Relaxed surfaces of Rb3CsV4F12 (P63/mmc)

Miller indices refer to the conventional cell with roughly a = 6.0 Å, c = 20.6 Å. A slab's termination, or an adsorbate's site, needn't be the most stable one. Unless it was free, the lattice is the bulk crystal's, which may come from another functional.

A (20-23) slab (10 Cs, 120 F, 30 Rb and 40 V atoms, net moment 2 μB), relaxed in r2SCAN+U with the first 106 atoms held:
200
Lattice="6.0811 0 0 3.0405 43.8182 0 0 0 31.1163" pbc="T T F"
F 1.381 15.228 12.556
F 4.7 15.228 12.556
F 4.422 34.277 12.563
F 7.74 34.277 12.563
Rb 6.081 36.914 12.555
V 3.041 32.735 12.822
F 3.041 37.051 12.78
F 6.081 4.144 12.89
Rb 3.041 3.892 12.965
F 1.52 6.682 13.102
F 4.561 6.682 13.102
F 4.422 25.967 13.115
F 7.74 25.967 13.115
F 3.041 28.591 13.102
Rb 6.081 28.591 13.102
F 4.422 31.216 13.09
F 7.74 31.216 13.09
Rb 6.081 9.472 13.24
F 3.041 9.22 13.314
F 3.041 20.132 13.424
V 3.041 24.448 13.382
Rb 6.081 20.269 13.649
F 1.659 22.906 13.641
F 4.422 22.906 13.641
F 4.7 41.954 13.649
F 7.462 41.954 13.649
Cs 6.081 0.968 13.716
V 3.041 35.244 13.792
F 3.041 0.91 13.866
V 6.081 40.402 13.904
V 3.041 7.38 14.313
Rb 3.041 17.162 14.33
F 6.081 17.162 14.33
V 3.041 26.944 14.347
F 4.561 39.071 14.33
F 7.601 39.071 14.33
F 3.041 33.414 14.795
V 3.041 37.74 14.757
Cs 6.081 33.357 14.944
V 6.081 42.898 14.869
F 1.659 11.418 15.019
F 4.422 11.418 15.019
Rb 6.081 14.055 15.011
F 4.422 36.188 15.012
F 7.74 36.188 15.012
F 3.041 14.192 15.236
V 3.041 9.876 15.278
F 3.041 25.104 15.346
Rb 6.081 24.852 15.421
F 1.659 8.357 15.546
F 4.422 8.357 15.546
F 1.659 3.108 15.571
F 4.422 3.108 15.571
F 3.041 5.733 15.558
Rb 6.081 5.733 15.558
F 4.561 27.642 15.558
F 7.601 27.642 15.558
Rb 3.041 30.432 15.696
V 3.041 1.589 15.838
F 6.081 30.18 15.77
F 6.081 41.092 15.88
F 1.659 0.047 16.097
F 4.422 0.047 16.097
F 1.381 19.096 16.105
F 4.7 19.096 16.105
Rb 3.041 41.228 16.105
V 3.041 12.385 16.248
Cs 3.041 21.927 16.172
F 6.081 21.869 16.322
V 6.081 17.543 16.36
V 3.041 4.085 16.803
F 1.52 16.213 16.786
F 4.561 16.213 16.786
V 6.081 28.34 16.769
F 3.041 38.122 16.786
Rb 6.081 38.122 16.786
V 3.041 14.882 17.213
F 3.041 10.556 17.251
V 6.081 20.04 17.325
Cs 6.081 10.498 17.4
F 1.659 13.329 17.468
F 4.422 13.329 17.468
F 4.7 32.378 17.475
F 7.462 32.378 17.475
Rb 3.041 35.015 17.467
V 6.081 30.836 17.734
F 6.081 35.152 17.692
F 3.041 2.246 17.802
Rb 6.081 1.993 17.877
F 1.52 4.783 18.014
F 4.561 4.783 18.014
F 4.7 24.068 18.027
F 7.462 24.068 18.027
Rb 3.041 26.692 18.014
F 6.081 26.692 18.014
F 4.7 29.317 18.002
F 7.462 29.317 18.002
F 6.081 7.321 18.226
Rb 3.041 7.573 18.152
F 6.081 18.233 18.336
V 6.081 22.549 18.295
Rb 3.041 18.37 18.561
F 4.7 21.007 18.553
F 7.462 21.007 18.553
F 4.422 40.055 18.561
F 7.74 40.055 18.561
F 6.231 11.035 8.388
F 1.932 8.676 8.522
Rb 3.027 11.299 8.549
F 7.979 40.504 8.639
Cs 2.99 2.823 8.719
F 4.363 43.647 8.947
F 7.722 43.63 8.875
F 6.032 2.748 8.954
V 3.015 42.093 9.197
V 6.385 9.26 9.467
F 3.04 18.675 9.568
Rb 6.081 19.152 9.715
F 4.48 40.806 9.822
V 6.447 40.263 9.864
V 6.017 0.929 9.962
F 4.666 13.371 10.027
F 1.377 13.363 10.06
V 6.057 11.839 10.293
Rb 3.034 16.008 10.272
F 6.083 16.198 10.318
F 4.765 10.202 10.481
F 1.427 4.968 10.712
F 4.657 5.019 10.699
Rb 3.096 7.538 10.734
F 6.171 7.688 10.744
F 1.372 10.397 10.773
V 6.055 3.505 10.892
F 4.785 29.615 10.857
F 3.047 32.003 10.879
Rb 6.031 32.241 10.989
F 1.347 1.951 11.143
F 4.632 1.983 11.144
F 2.994 42.98 11.07
F 1.616 20.95 11.221
F 4.464 20.95 11.22
V 6.066 14.339 11.258
Cs 6.077 23.941 11.296
Rb 6.017 43.382 11.265
F 3.038 23.757 11.424
V 3.041 19.412 11.457
V 6.095 5.973 11.887
V 3.199 30.187 11.87
F 6.048 39.802 11.902
F 1.51 18.113 11.969
F 4.572 18.113 11.968
Rb 3.099 40.159 12.122
F 6.022 12.519 12.264
V 6.082 16.779 12.33
V 3.04 21.925 12.385
Cs 3.016 12.485 12.511
Cs 6.059 42.871 18.599
V 6.081 33.33 18.718
V 3.041 38.484 18.838
F 2.984 42.824 18.824
Rb 6.08 14.948 19.071
V 6.096 5.507 19.226
F 3.04 15.382 19.181
V 6.24 25.097 19.246
F 4.652 37.258 19.244
F 7.51 37.258 19.244
V 6.081 35.837 19.59
F 6.079 31.519 19.694
V 3.026 40.993 19.821
Rb 3.038 12.254 19.949
Cs 3.037 31.449 19.883
F 4.698 34.337 19.856
F 7.464 34.336 19.856
F 1.292 9.631 19.989
F 4.784 9.623 19.992
F 6.075 12.215 20.022
Rb 2.993 23.048 20.107
V 6.085 8.002 20.219
F 6.086 23.281 20.24
F 1.38 1.102 20.346
F 7.826 25.664 20.26
F 6.169 3.804 20.388
Rb 3.094 3.972 20.389
F 1.431 6.517 20.393
F 4.682 6.493 20.416
F 4.766 1.294 20.634
F 3.043 39.195 20.795
Rb 6.073 39.46 20.776
V 3.02 43.48 20.807
F 4.43 41.96 21.02
F 7.698 41.956 21.053
V 6.078 10.651 21.207
V 0.306 2.232 21.655
F 6.082 8.807 22.135
F 1.471 11.246 22.14
F 4.603 11.243 22.141
Cs 3.038 8.684 22.426
Rb 3.033 0.211 22.576
F 1.936 2.812 22.6
F 0.154 0.446 22.72
